Relaxed point defects in AlLiV4Mg4O10 (P-1)

Each is one defect in a periodic cell, named by the atoms that it adds and removes. Nearby atoms may have rearranged, and its site needn't be the most stable one. Unless it was free, the lattice is the bulk crystal's, which may come from another functional.

One V vacancy (Al6Li6Mg24O60V23, net moment 3.4 μB), relaxed in r2SCAN+U:
119
Lattice="-3.5242 -7.7485 -0.0288 -6.8954 7.7879 0.021 -7.9301 -17.4893 -14.0541" pbc="T T T"
O -13.899 -19.249 -13.984
Al -13.141 -17.467 -14.044
Li -16.575 -13.562 -14.033
Li -11.393 -13.588 -14.026
O -15.614 -11.504 -13.964
V -10.56 -18.61 -13.151
O -14.684 -16.752 -13.173
O -9.483 -16.774 -13.178
V -15.776 -18.589 -13.149
V -8.804 -14.75 -13.115
V -14.03 -14.707 -13.113
O -11.587 -20.485 -13.011
O -13.269 -12.706 -12.981
O -12.401 -17.934 -12.304
O -14.122 -10.172 -12.349
Al -13.199 -19.777 -12.245
Li -11.413 -15.798 -12.194
O -10.493 -13.761 -12.235
O -15.667 -13.69 -12.209
Al -14.841 -11.948 -12.186
Li -13.168 -8.3 -12.083
Mg -10.535 -20.996 -11.332
O -9.544 -19.043 -11.306
Mg -8.728 -17.059 -11.254
Mg -12.229 -13.102 -11.271
O -11.16 -11.317 -11.339
O -13.178 -15.054 -11.2
O -7.875 -15.147 -11.242
Mg -10.558 -9.329 -11.228
O -8.808 -12.371 -10.453
V -11.38 -18.208 -10.402
O -10.544 -16.269 -10.39
V -9.637 -14.351 -10.36
V -14.854 -14.314 -10.377
O -14.095 -12.461 -10.434
O -12.131 -8.35 -10.335
O -8.036 -17.407 -9.356
Mg -12.251 -15.496 -9.444
O -11.393 -13.543 -9.405
Mg -10.579 -11.582 -9.401
Mg -15.644 -11.534 -9.405
O -9.613 -9.687 -9.401
Mg -13.921 -7.836 -9.437
O -13.018 -5.802 -9.41
V -7.917 -12.794 -8.49
V -13.128 -12.731 -8.473
O -8.783 -14.738 -8.411
O -7.01 -10.86 -8.425
V -11.378 -8.911 -8.444
V -6.18 -8.896 -8.431
O -10.478 -6.958 -8.419
O -12.178 -10.852 -8.339
Mg -13.938 -10.063 -7.588
Mg -10.526 -13.939 -7.536
O -9.656 -12.007 -7.54
Mg -8.768 -10.082 -7.521
O -13.129 -8.096 -7.539
O -7.943 -8.109 -7.532
Mg -12.212 -6.185 -7.512
O -11.365 -4.231 -7.506
O -6.987 -13.215 -6.572
Mg -6.139 -11.247 -6.564
Mg -4.391 -7.401 -6.553
O -10.43 -9.318 -6.538
O -5.23 -9.341 -6.535
Mg -9.605 -7.365 -6.55
O -8.677 -5.451 -6.53
Mg -7.829 -3.487 -6.516
O -7.901 -10.472 -5.684
O -11.35 -6.576 -5.65
V -6.997 -8.55 -5.619
O -6.144 -6.594 -5.642
V -10.426 -4.65 -5.594
V -5.21 -4.677 -5.59
O -9.597 -2.699 -5.639
V -8.682 -0.787 -5.596
Mg -4.429 -9.71 -4.661
O -3.548 -7.767 -4.667
O -8.759 -7.748 -4.664
Mg -7.853 -5.827 -4.677
O -12.18 -3.877 -4.667
O -6.964 -3.895 -4.657
Mg -9.539 1.942 -4.66
Mg -6.116 -1.937 -4.623
O -6.154 -8.932 -3.696
V -5.298 -7.002 -3.696
V -8.722 -3.096 -3.704
V -3.511 -3.117 -3.707
O -7.838 -1.163 -3.673
V -6.983 0.768 -3.668
O -9.52 -5.089 -3.601
O -4.309 -5.11 -3.602
O -7.123 -6.159 -2.778
Mg -6.125 -4.23 -2.762
O -10.484 -2.314 -2.824
O -5.272 -2.33 -2.819
Mg -9.578 -0.424 -2.793
Mg -4.366 -0.442 -2.782
O -8.806 1.607 -2.758
Mg -7.812 3.537 -2.74
Li -1.714 -1.663 -1.866
Li -6.934 -1.633 -1.859
O -4.261 -7.261 -1.795
Al -3.469 -5.448 -1.842
O -7.867 -3.717 -1.825
O -2.656 -3.736 -1.83
O -5.939 0.517 -1.759
Al -5.158 2.323 -1.813
O -5.077 -4.735 -1.078
O -6.767 3.032 -1.047
V -4.334 -2.727 -0.946
O -8.889 -0.674 -0.899
O -3.68 -0.683 -0.876
V -2.585 1.148 -0.905
V -7.799 1.163 -0.906
V -6.027 5.041 -0.915
O -2.771 -5.966 -0.131
O -4.454 1.812 -0.08
Al -0.011 -0.011 -0.001
